Relaxed surfaces of Ti5AsC4 (P63/mmc)

Miller indices refer to the conventional cell with roughly a = 3.1 Å, c = 26.9 Å. A slab's termination, or an adsorbate's site, needn't be the most stable one. Unless it was free, the lattice is the bulk crystal's, which may come from another functional.

A (0001) slab with As2C2Ti3 beyond the crystal's formula (As4C10Ti13), relaxed in r2SCAN:
27
Lattice="3.1179 0 0 -1.5589 2.7002 0 0 0 55.1564" pbc="T T F"
As 0 0 9.637
Ti 0 1.8 11.72
C 1.559 0.9 12.795
Ti 0 0 14.121
C 0 1.8 15.32
Ti 1.559 0.9 16.523
C 0 0 17.839
Ti 0 1.8 18.918
As 1.559 0.9 20.834
Ti 0 1.8 22.752
C 0 0 23.825
Ti 1.559 0.9 25.158
C 0 1.8 26.334
Ti 0 0 27.578
C 1.559 0.9 28.823
Ti 0 1.8 29.998
C 0 0 31.332
Ti 1.559 0.9 32.404
As 0 1.8 34.322
Ti 1.559 0.9 36.239
C 0 0 37.318
Ti 0 1.8 38.633
C 1.559 0.9 39.837
Ti 0 0 41.035
C 0 1.8 42.361
Ti 1.559 0.9 43.437
As 0 0 45.519

A (0001) slab with As beyond the crystal's formula (As3C8Ti10), relaxed in r2SCAN:
21
Lattice="3.1179 0 0 -1.5589 2.7002 0 0 0 41.6709" pbc="T T F"
As 1.559 0.9 7.174
Ti 0 1.8 9.253
C 0 0 10.326
Ti 1.559 0.9 11.666
C 0 1.8 12.842
Ti 0 0 14.087
C 1.559 0.9 15.333
Ti 0 1.8 16.51
C 0 0 17.842
Ti 1.559 0.9 18.918
As 0 1.8 20.835
Ti 1.559 0.9 22.753
C 0 0 23.829
Ti 0 1.8 25.161
C 1.559 0.9 26.338
Ti 0 0 27.584
C 0 1.8 28.829
Ti 1.559 0.9 30.005
C 0 0 31.345
Ti 0 1.8 32.418
As 1.559 0.9 34.497
